Relaxed structures from a DFT study of the etch step (*O)3Si(CF3) + HCl(g) → (*O)3SiCl + CHF3(g) (HCl replacing CF3) on α-cristobalite SiO2(101) with 4.9 single silanols per nm²

They can include metastable forms, forms that only their symmetry keeps from distorting, and reference structures, such as a clean host or a free molecule. Many lattices were held, and may come from another functional. Learned potentials proposed many of the starting structures, and made any amorphous part.

A slab (1 C, 1 Cl, 3 F, 16 H, 63 O and 32 Si atoms), relaxed in r2SCAN+rVV10 with the first 40 atoms held:
116
Lattice="12.8567 0 0 -2.0524 12.6918 0 0 0 25" pbc="T T F"
H 7.08 2.814 6
H 3.353 5.987 6
H -0.375 9.16 6
H 8.755 12.333 6
H 1.73 0.184 6.474
H 10.859 3.357 6.474
H 7.132 6.53 6.474
H 3.405 9.703 6.474
O 5.86 1.102 7.332
O 2.133 4.275 7.332
O 11.262 7.448 7.332
O 7.535 10.621 7.332
Si 6.589 2.542 7.355
Si 2.862 5.715 7.355
Si -0.866 8.888 7.355
Si 8.264 12.061 7.355
Si 2.254 0.295 7.843
O 9.267 0.518 7.774
Si 11.383 3.467 7.843
O 5.539 3.691 7.774
Si 7.656 6.64 7.843
O 1.812 6.864 7.774
Si 3.929 9.813 7.843
O 10.941 10.037 7.774
O 0 2.816 7.898
O 9.129 5.989 7.898
O 5.402 9.162 7.898
O 1.675 12.335 7.898
Si 5.232 0.017 8.345
O 2.383 1.84 8.29
Si 1.505 3.19 8.345
O 11.512 5.013 8.29
Si 10.634 6.363 8.345
O 7.785 8.186 8.29
Si 6.907 9.536 8.345
O 4.058 11.358 8.29
O 7.806 2.577 8.414
O 4.078 5.75 8.414
O 0.351 8.923 8.414
O 9.481 12.096 8.414
Si 9.11 1.723 8.845
Si 5.38 4.893 8.849
O 10.41 2.678 8.866
O 6.68 5.851 8.864
Si 1.65 8.063 8.855
O 2.953 9.022 8.866
Si 10.775 11.236 8.85
O -0.773 12.187 8.868
O 1.543 3.828 9.824
O 10.678 7.017 9.816
O 6.909 10.181 9.827
O 5.233 0.616 9.854
O 8.938 1.15 10.347
O 5.217 4.29 10.337
O 1.46 7.477 10.348
O 10.516 10.66 10.335
O 0.15 2.108 11.229
O 9.227 5.337 11.201
Si 4.591 0.384 11.32
Si 0.894 3.547 11.269
Si 10.017 6.75 11.257
O 5.493 8.517 11.28
Si 6.296 9.916 11.292
O 1.777 11.653 11.341
O -0.155 4.726 11.613
O 8.993 7.943 11.607
O 3.597 1.6 11.688
O 5.288 11.125 11.689
Si 11.072 10.811 11.847
Si 9.481 1.387 11.854
Si 5.724 4.522 11.858
Si 1.96 7.65 11.882
O -0.323 10.144 11.933
O 10.928 0.728 12.089
O 7.191 3.889 12.104
O 3.437 7.03 12.078
O 9.608 2.947 12.231
O 5.854 6.09 12.202
Si 8.73 4.3 12.348
O 2.067 9.21 12.29
O -1.617 12.367 12.256
O 5.783 0.407 12.435
Si 12.483 1.066 12.361
O 2.051 3.579 12.396
O 11.181 6.748 12.38
Si 4.97 7.433 12.377
O 7.48 9.945 12.385
Si 1.172 10.554 12.379
Si -0.367 5.869 12.745
Si 5.113 12.332 12.736
O 8.415 0.644 12.827
Si 3.398 2.775 12.795
O 4.67 3.769 12.82
O 0.922 6.841 12.826
Si 8.777 9.058 12.765
O 10.059 10.041 12.846
O -0.171 1.743 13.829
O 8.942 4.989 13.81
O 5.107 8.033 13.872
O 1.119 11.155 13.879
H 9.846 4.95 14.159
O -0.741 5.169 14.169
H 5.993 8.197 14.22
O 8.425 8.34 14.178
H 0.682 1.594 14.257
O 3.128 2.161 14.269
H 8.724 7.431 14.305
H -0.325 4.322 14.367
H 1.908 11.093 14.424
C 4.963 11.618 14.511
F 3.884 10.797 14.653
H 3.845 2.229 14.913
F 6.035 10.912 14.901
F 4.793 12.605 15.447
H 6.512 1.899 15.736
Cl 5.875 2.99 15.958

A slab (1 C, 1 Cl, 3 F, 16 H, 63 O and 32 Si atoms), relaxed in r2SCAN+rVV10 with the first 40 atoms held:
116
Lattice="12.8567 0 0 -2.0524 12.6918 0 0 0 25" pbc="T T F"
H 7.08 2.814 6
H 3.353 5.987 6
H -0.375 9.16 6
H 8.755 12.333 6
H 1.73 0.184 6.474
H 10.859 3.357 6.474
H 7.132 6.53 6.474
H 3.405 9.703 6.474
O 5.86 1.102 7.332
O 2.133 4.275 7.332
O 11.262 7.448 7.332
O 7.535 10.621 7.332
Si 6.589 2.542 7.355
Si 2.862 5.715 7.355
Si -0.866 8.888 7.355
Si 8.264 12.061 7.355
Si 2.254 0.295 7.843
O 9.267 0.518 7.774
Si 11.383 3.467 7.843
O 5.539 3.691 7.774
Si 7.656 6.64 7.843
O 1.812 6.864 7.774
Si 3.929 9.813 7.843
O 10.941 10.037 7.774
O 0 2.816 7.898
O 9.129 5.989 7.898
O 5.402 9.162 7.898
O 1.675 12.335 7.898
Si 5.232 0.017 8.345
O 2.383 1.84 8.29
Si 1.505 3.19 8.345
O 11.512 5.013 8.29
Si 10.634 6.363 8.345
O 7.785 8.186 8.29
Si 6.907 9.536 8.345
O 4.058 11.358 8.29
O 7.806 2.577 8.414
O 4.078 5.75 8.414
O 0.351 8.923 8.414
O 9.481 12.096 8.414
Si 9.109 1.722 8.849
Si 10.776 11.237 8.85
O 10.409 2.679 8.864
Si 5.378 4.89 8.853
O 6.679 5.849 8.865
Si 1.65 8.067 8.856
O 2.955 9.02 8.867
O -0.772 12.187 8.868
O 5.265 0.635 9.836
O 1.535 3.836 9.822
O 10.668 7.016 9.817
O 6.899 10.167 9.833
O 5.193 4.29 10.342
O 10.529 10.661 10.337
O 8.942 1.15 10.35
O 1.452 7.516 10.364
O 0.13 2.132 11.231
O 9.186 5.355 11.199
Si 4.607 0.396 11.286
Si 0.878 3.569 11.267
Si 9.986 6.762 11.251
O 5.47 8.539 11.323
Si 6.271 9.946 11.301
O 1.776 11.669 11.282
O 3.586 1.604 11.605
O -0.161 4.756 11.61
O 8.973 7.97 11.588
O 5.275 11.172 11.659
Si 9.445 1.394 11.872
Si 5.677 4.507 11.874
Si 1.921 7.689 11.906
Si 11.059 10.835 11.856
O -0.328 10.183 11.982
O 10.903 0.76 12.131
O 7.154 3.905 12.119
O 3.394 7.074 12.128
O 9.567 2.962 12.23
O 5.783 6.079 12.218
O -1.646 12.393 12.256
O 5.769 0.436 12.416
Si 12.46 1.098 12.374
O 2.044 3.604 12.39
Si 8.695 4.316 12.35
O 11.143 6.757 12.381
Si 4.94 7.443 12.399
O 2.026 9.243 12.358
O 7.458 9.97 12.395
Si 1.179 10.622 12.365
Si -0.4 5.887 12.748
O 8.375 0.651 12.83
Si 3.359 2.732 12.75
O 4.635 3.722 12.833
O 0.877 6.877 12.84
Si 8.756 9.076 12.755
O 10.043 10.055 12.844
Si 5.075 12.328 12.772
O -0.157 1.779 13.834
O 8.917 5.016 13.806
O 1.283 11.399 13.792
O 5.094 8.013 13.911
H 0.754 1.747 14.164
O 3.005 2.008 14.165
H 9.818 4.962 14.159
O -0.771 5.178 14.166
H 5.985 8.216 14.226
O 8.405 8.342 14.161
H 3.404 1.144 14.327
H 8.712 7.435 14.284
H -0.366 4.326 14.364
H 1.203 10.856 14.585
Cl 4.862 11.502 14.612
H 3.25 8.691 14.988
F 1.339 9.121 15.512
C 2.596 8.721 15.861
F 2.484 7.523 16.432
F 3.046 9.591 16.773

A slab (1 C, 1 Cl, 3 F, 16 H, 63 O and 32 Si atoms), relaxed in r2SCAN+rVV10 with the first 40 atoms held:
116
Lattice="12.8567 0 0 -2.0524 12.6918 0 0 0 25" pbc="T T F"
H 7.08 2.814 6
H 3.353 5.987 6
H -0.375 9.16 6
H 8.755 12.333 6
H 1.73 0.184 6.474
H 10.859 3.357 6.474
H 7.132 6.53 6.474
H 3.405 9.703 6.474
O 5.86 1.102 7.332
O 2.133 4.275 7.332
O 11.262 7.448 7.332
O 7.535 10.621 7.332
Si 6.589 2.542 7.355
Si 2.862 5.715 7.355
Si -0.866 8.888 7.355
Si 8.264 12.061 7.355
Si 2.254 0.295 7.843
O 9.267 0.518 7.774
Si 11.383 3.467 7.843
O 5.539 3.691 7.774
Si 7.656 6.64 7.843
O 1.812 6.864 7.774
Si 3.929 9.813 7.843
O 10.941 10.037 7.774
O 0 2.816 7.898
O 9.129 5.989 7.898
O 5.402 9.162 7.898
O 1.675 12.335 7.898
Si 5.232 0.017 8.345
O 2.383 1.84 8.29
Si 1.505 3.19 8.345
O 11.512 5.013 8.29
Si 10.634 6.363 8.345
O 7.785 8.186 8.29
Si 6.907 9.536 8.345
O 4.058 11.358 8.29
O 7.806 2.577 8.414
O 4.078 5.75 8.414
O 0.351 8.923 8.414
O 9.481 12.096 8.414
Si 9.105 1.723 8.839
O 10.411 2.671 8.87
Si 5.38 4.892 8.852
O 6.681 5.85 8.864
Si 1.65 8.064 8.857
O 2.954 9.021 8.865
Si 10.775 11.236 8.852
O -0.773 12.187 8.868
O 5.251 0.63 9.843
O 1.553 3.816 9.83
O 10.685 7.016 9.816
O 6.918 10.183 9.826
O 8.886 1.143 10.334
O 5.217 4.294 10.342
O 10.522 10.668 10.342
O 1.462 7.491 10.355
O 9.282 5.3 11.197
Si 4.62 0.379 11.307
O 0.214 2.094 11.273
Si 0.948 3.539 11.298
Si 10.045 6.727 11.263
O 5.537 8.491 11.275
Si 6.323 9.899 11.296
O 1.822 11.639 11.314
O -0.109 4.71 11.644
O 9.005 7.902 11.629
O 3.61 1.578 11.679
O 5.309 11.099 11.707
Si 9.481 1.355 11.816
Si 5.742 4.503 11.863
Si 1.98 7.658 11.884
O -0.299 10.164 11.921
Si 11.084 10.807 11.854
O 10.926 0.671 11.974
O 7.221 3.88 12.072
O 3.458 7.039 12.055
O 9.622 2.902 12.235
O 5.864 6.068 12.226
Si 12.457 1.054 12.348
Si 8.76 4.272 12.339
O 2.078 9.214 12.312
O -1.635 12.356 12.302
O 5.824 0.41 12.406
O 2.116 3.58 12.411
O 11.214 6.732 12.379
Si 4.992 7.421 12.377
O 7.516 9.934 12.379
Si 1.196 10.567 12.368
Si 5.122 12.307 12.749
O 8.459 0.6 12.845
Si 3.446 2.738 12.813
O 4.72 3.727 12.834
Si -0.331 5.866 12.761
O 0.953 6.842 12.835
Si 8.8 9.033 12.772
O 10.092 10.003 12.847
O -0.263 1.782 13.795
O 8.97 4.952 13.804
O 1.142 11.219 13.85
O 5.111 8.04 13.864
H 9.869 4.905 14.163
O -0.705 5.187 14.194
H 5.99 8.193 14.233
O 8.435 8.337 14.192
O 3.328 2.113 14.296
H 8.745 7.436 14.342
H 2.675 1.421 14.44
H -0.214 4.397 14.445
H 1.924 11.142 14.405
H 11.978 1.501 14.489
C 4.95 11.635 14.532
H 9.3 0.899 14.68
F 3.871 10.807 14.673
F 6.026 10.925 14.933
F 4.782 12.635 15.427
Cl 10.059 1.129 15.701

A slab (1 C, 1 Cl, 3 F, 16 H, 63 O and 32 Si atoms), relaxed in r2SCAN+rVV10 with the first 40 atoms held:
116
Lattice="12.8567 0 0 -2.0524 12.6918 0 0 0 25" pbc="T T F"
H 7.08 2.814 6
H 3.353 5.987 6
H -0.375 9.16 6
H 8.755 12.333 6
H 1.73 0.184 6.474
H 10.859 3.357 6.474
H 7.132 6.53 6.474
H 3.405 9.703 6.474
O 5.86 1.102 7.332
O 2.133 4.275 7.332
O 11.262 7.448 7.332
O 7.535 10.621 7.332
Si 6.589 2.542 7.355
Si 2.862 5.715 7.355
Si -0.866 8.888 7.355
Si 8.264 12.061 7.355
Si 2.254 0.295 7.843
O 9.267 0.518 7.774
Si 11.383 3.467 7.843
O 5.539 3.691 7.774
Si 7.656 6.64 7.843
O 1.812 6.864 7.774
Si 3.929 9.813 7.843
O 10.941 10.037 7.774
O 0 2.816 7.898
O 9.129 5.989 7.898
O 5.402 9.162 7.898
O 1.675 12.335 7.898
Si 5.232 0.017 8.345
O 2.383 1.84 8.29
Si 1.505 3.19 8.345
O 11.512 5.013 8.29
Si 10.634 6.363 8.345
O 7.785 8.186 8.29
Si 6.907 9.536 8.345
O 4.058 11.358 8.29
O 7.806 2.577 8.414
O 4.078 5.75 8.414
O 0.351 8.923 8.414
O 9.481 12.096 8.414
Si 9.109 1.723 8.845
Si 5.381 4.894 8.848
O 10.411 2.676 8.867
O 6.68 5.852 8.864
Si 1.649 8.063 8.855
O 2.952 9.021 8.866
Si 10.775 11.236 8.85
O -0.773 12.186 8.868
O 1.545 3.82 9.828
O 10.681 7.016 9.816
O 6.912 10.183 9.826
O 5.237 0.611 9.857
O 8.927 1.155 10.349
O 5.222 4.291 10.335
O 1.456 7.476 10.347
O 10.512 10.659 10.334
O 0.147 2.099 11.231
O 9.239 5.324 11.194
Si 4.595 0.376 11.323
Si 0.897 3.536 11.274
Si 10.023 6.741 11.255
O 5.495 8.512 11.27
Si 6.3 9.91 11.289
O 1.781 11.646 11.343
O -0.15 4.717 11.617
O 8.994 7.93 11.607
O 3.602 1.593 11.691
O 5.29 11.117 11.691
Si 11.07 10.804 11.846
Si 9.473 1.383 11.856
Si 5.729 4.525 11.857
Si 1.961 7.645 11.879
O -0.324 10.14 11.924
O 10.919 0.717 12.074
O 7.195 3.893 12.109
O 3.438 7.025 12.066
O 9.603 2.939 12.247
O 5.858 6.092 12.204
O 2.064 9.204 12.293
O -1.624 12.359 12.262
O 5.783 0.393 12.445
Si 12.471 1.056 12.357
O 2.048 3.559 12.406
Si 8.736 4.3 12.351
O 11.187 6.741 12.377
Si 4.97 7.432 12.371
O 7.485 9.934 12.381
Si 1.169 10.547 12.378
Si -0.363 5.862 12.746
Si 5.113 12.319 12.743
O 8.411 0.636 12.832
Si 3.406 2.769 12.797
O 4.668 3.775 12.811
O 0.927 6.832 12.826
Si 8.78 9.045 12.764
O 10.061 10.029 12.844
O -0.199 1.733 13.828
O 8.956 5.005 13.804
O 5.095 8.038 13.863
O 1.102 11.145 13.878
H 9.861 4.967 14.149
O -0.737 5.165 14.171
H 5.977 8.207 14.217
O 8.429 8.328 14.177
H 0.632 1.546 14.282
O 3.174 2.158 14.279
H 8.717 7.415 14.298
H -0.325 4.317 14.369
H 1.895 11.113 14.42
C 4.981 11.585 14.513
F 3.875 10.805 14.674
H 3.908 2.247 14.901
F 6.037 10.829 14.857
F 4.883 12.559 15.472
H 6.632 1.848 15.576
Cl 6.054 2.973 15.793

A slab (1 C, 1 Cl, 3 F, 16 H, 63 O and 32 Si atoms), relaxed in r2SCAN+rVV10 with the first 40 atoms held:
116
Lattice="12.8567 0 0 -2.0524 12.6918 0 0 0 25" pbc="T T F"
H 7.08 2.814 6
H 3.353 5.987 6
H -0.375 9.16 6
H 8.755 12.333 6
H 1.73 0.184 6.474
H 10.859 3.357 6.474
H 7.132 6.53 6.474
H 3.405 9.703 6.474
O 5.86 1.102 7.332
O 2.133 4.275 7.332
O 11.262 7.448 7.332
O 7.535 10.621 7.332
Si 6.589 2.542 7.355
Si 2.862 5.715 7.355
Si -0.866 8.888 7.355
Si 8.264 12.061 7.355
Si 2.254 0.295 7.843
O 9.267 0.518 7.774
Si 11.383 3.467 7.843
O 5.539 3.691 7.774
Si 7.656 6.64 7.843
O 1.812 6.864 7.774
Si 3.929 9.813 7.843
O 10.941 10.037 7.774
O 0 2.816 7.898
O 9.129 5.989 7.898
O 5.402 9.162 7.898
O 1.675 12.335 7.898
Si 5.232 0.017 8.345
O 2.383 1.84 8.29
Si 1.505 3.19 8.345
O 11.512 5.013 8.29
Si 10.634 6.363 8.345
O 7.785 8.186 8.29
Si 6.907 9.536 8.345
O 4.058 11.358 8.29
O 7.806 2.577 8.414
O 4.078 5.75 8.414
O 0.351 8.923 8.414
O 9.481 12.096 8.414
Si 9.11 1.724 8.849
O 10.411 2.677 8.865
Si 5.378 4.89 8.855
O 6.679 5.848 8.865
Si 1.65 8.065 8.857
O 2.954 9.021 8.867
Si 10.776 11.237 8.851
O -0.772 12.187 8.868
O 5.266 0.625 9.842
O 1.537 3.832 9.822
O 10.677 7.02 9.813
O 6.896 10.166 9.835
O 5.189 4.29 10.343
O 10.522 10.669 10.341
O 8.938 1.165 10.356
O 1.452 7.505 10.361
O 0.144 2.115 11.231
O 9.205 5.332 11.169
Si 9.996 6.746 11.243
O 1.756 11.635 11.248
Si 4.584 0.362 11.278
Si 0.885 3.556 11.267
O 5.491 8.486 11.297
Si 6.28 9.896 11.3
O 3.568 1.567 11.614
O -0.162 4.734 11.613
O 8.973 7.943 11.586
O 5.261 11.099 11.693
Si 9.448 1.4 11.877
Si 5.679 4.488 11.877
Si 1.93 7.669 11.902
Si 11.047 10.829 11.863
O -0.339 10.181 11.981
O 10.903 0.761 12.129
O 7.165 3.894 12.099
O 3.403 7.055 12.11
O 9.567 2.96 12.264
Si 8.699 4.321 12.339
O 5.783 6.05 12.252
O 2.028 9.227 12.34
O -1.655 12.384 12.28
O 5.739 0.372 12.427
Si 12.461 1.095 12.379
O 2.056 3.595 12.384
O 11.153 6.744 12.372
Si 4.945 7.422 12.406
O 7.461 9.933 12.396
Si 1.171 10.594 12.352
Si -0.395 5.871 12.747
Si 5.077 12.31 12.739
O 8.377 0.625 12.817
Si 3.358 2.708 12.751
O 4.65 3.675 12.827
O 0.884 6.857 12.834
Si 8.762 9.042 12.761
O 10.036 10.038 12.844
O -0.167 1.793 13.833
O 8.918 5.086 13.766
O 1.246 11.338 13.802
O 5.1 8.03 13.894
H 9.805 4.998 14.149
H 0.738 1.758 14.177
O 2.992 1.992 14.168
O -0.769 5.164 14.165
H 8.679 7.364 14.235
H 5.988 8.178 14.242
O 8.435 8.297 14.164
H 3.343 1.105 14.316
H -0.407 4.287 14.338
H 1.867 10.967 14.436
C 4.897 11.586 14.508
F 3.909 10.651 14.584
F 6.018 10.996 14.96
F 4.561 12.543 15.423
Cl 8.013 2.802 15.635
H 7.76 1.605 16.012

A slab (1 C, 1 Cl, 3 F, 16 H, 63 O and 32 Si atoms), relaxed in r2SCAN+rVV10 with the first 40 atoms held:
116
Lattice="12.8567 0 0 -2.0524 12.6918 0 0 0 25" pbc="T T F"
H 7.08 2.814 6
H 3.353 5.987 6
H -0.375 9.16 6
H 8.755 12.333 6
H 1.73 0.184 6.474
H 10.859 3.357 6.474
H 7.132 6.53 6.474
H 3.405 9.703 6.474
O 5.86 1.102 7.332
O 2.133 4.275 7.332
O 11.262 7.448 7.332
O 7.535 10.621 7.332
Si 6.589 2.542 7.355
Si 2.862 5.715 7.355
Si -0.866 8.888 7.355
Si 8.264 12.061 7.355
Si 2.254 0.295 7.843
O 9.267 0.518 7.774
Si 11.383 3.467 7.843
O 5.539 3.691 7.774
Si 7.656 6.64 7.843
O 1.812 6.864 7.774
Si 3.929 9.813 7.843
O 10.941 10.037 7.774
O 0 2.816 7.898
O 9.129 5.989 7.898
O 5.402 9.162 7.898
O 1.675 12.335 7.898
Si 5.232 0.017 8.345
O 2.383 1.84 8.29
Si 1.505 3.19 8.345
O 11.512 5.013 8.29
Si 10.634 6.363 8.345
O 7.785 8.186 8.29
Si 6.907 9.536 8.345
O 4.058 11.358 8.29
O 7.806 2.577 8.414
O 4.078 5.75 8.414
O 0.351 8.923 8.414
O 9.481 12.096 8.414
Si 9.111 1.723 8.844
O 10.41 2.68 8.866
Si 5.379 4.892 8.854
O 6.68 5.849 8.865
Si 1.649 8.064 8.855
O 2.953 9.021 8.866
Si 10.775 11.236 8.851
O -0.772 12.187 8.868
O 1.539 3.845 9.813
O 10.681 7.018 9.815
O 6.905 10.179 9.828
O 5.24 0.614 9.856
O 8.95 1.148 10.346
O 5.206 4.298 10.348
O 1.454 7.479 10.348
O 10.518 10.661 10.335
O 0.174 2.107 11.221
O 9.228 5.336 11.195
Si 4.599 0.375 11.322
Si 0.898 3.556 11.259
Si 10.019 6.749 11.255
O 5.513 8.495 11.283
Si 6.301 9.903 11.295
O 1.784 11.644 11.334
O -0.163 4.721 11.611
O 8.996 7.943 11.606
O 3.603 1.589 11.69
O 5.282 11.102 11.703
Si 11.077 10.814 11.847
Si 9.492 1.387 11.853
Si 5.717 4.507 11.873
Si 1.957 7.645 11.881
O -0.318 10.145 11.931
O 10.945 0.744 12.1
O 7.192 3.887 12.098
O 3.434 7.027 12.067
O 9.607 2.948 12.23
O 5.836 6.071 12.242
Si 8.73 4.301 12.343
O 2.066 9.203 12.3
O -1.61 12.369 12.255
O 5.788 0.39 12.443
Si 12.503 1.075 12.363
O 2.075 3.612 12.361
O 11.18 6.745 12.38
Si 4.965 7.425 12.384
O 7.49 9.945 12.382
Si 1.177 10.551 12.377
Si -0.37 5.862 12.745
Si 5.123 12.321 12.739
O 8.427 0.629 12.812
Si 3.385 2.767 12.79
O 4.687 3.724 12.844
O 0.921 6.832 12.825
Si 8.786 9.057 12.765
O 10.066 10.041 12.846
O -0.13 1.761 13.823
O 8.942 4.995 13.803
O 5.079 8.048 13.872
O 1.137 11.165 13.873
H 0.759 1.68 14.199
O 2.996 2.161 14.239
H 9.846 4.955 14.151
O -0.742 5.159 14.167
H 5.959 8.218 14.231
O 8.435 8.339 14.178
H 8.724 7.426 14.299
H -0.343 4.301 14.354
H 1.909 11.046 14.432
C 5.028 11.635 14.531
F 6.059 10.837 14.85
F 3.894 10.924 14.791
H 3.662 2.016 14.927
F 5.042 12.657 15.448
H 5.799 1.129 16.366
Cl 4.943 1.989 16.79
